Relaxed structures: HfSe2 on ZrSeS

In the stack, the two sheets are strained by up to about 3% to share a cell.

The stack (Hf7S7Se21Zr7), relaxed in r2SCAN+rVV10:
42
Lattice="9.9059 0 0 -4.9529 8.5787 0 0 0 23.4853" pbc="T T F"
Se 2.123 0.407 7.003
Se 8.492 1.634 7.004
Se 4.953 2.859 7.004
Se 1.415 4.085 7.004
Se -2.123 5.311 7.004
Se 4.245 6.537 7.003
Se 0.708 7.762 7.004
Zr 0 0 8.619
Zr 6.369 1.225 8.621
Zr 2.829 2.45 8.62
Zr -0.708 3.676 8.62
Zr 5.661 4.903 8.621
Zr 2.124 6.128 8.62
Zr -1.416 7.354 8.62
S 4.242 0.817 10.005
S 0.713 2.041 10.001
S 7.078 3.264 10.004
S 3.54 4.499 10.001
S -0.002 5.718 9.992
S -3.541 6.943 10.007
S 2.829 8.173 10.004
Se 5.972 0.987 13.363
Se -0.402 2.213 13.369
Se 3.139 3.435 13.369
Se 6.678 4.666 13.365
Se 0.312 5.89 13.378
Se 3.85 7.112 13.363
Se -2.521 8.342 13.363
Hf 0.31 0.17 14.927
Hf 3.848 1.395 14.928
Hf 7.385 2.621 14.928
Hf 1.018 3.846 14.927
Hf 4.555 5.072 14.928
Hf -1.813 6.298 14.927
Hf 1.726 7.524 14.928
Se 8.093 0.578 16.489
Se 1.724 1.804 16.489
Se 5.264 3.03 16.489
Se -1.106 4.255 16.489
Se 2.433 5.481 16.488
Se 5.971 6.707 16.489
Se -0.399 7.933 16.489
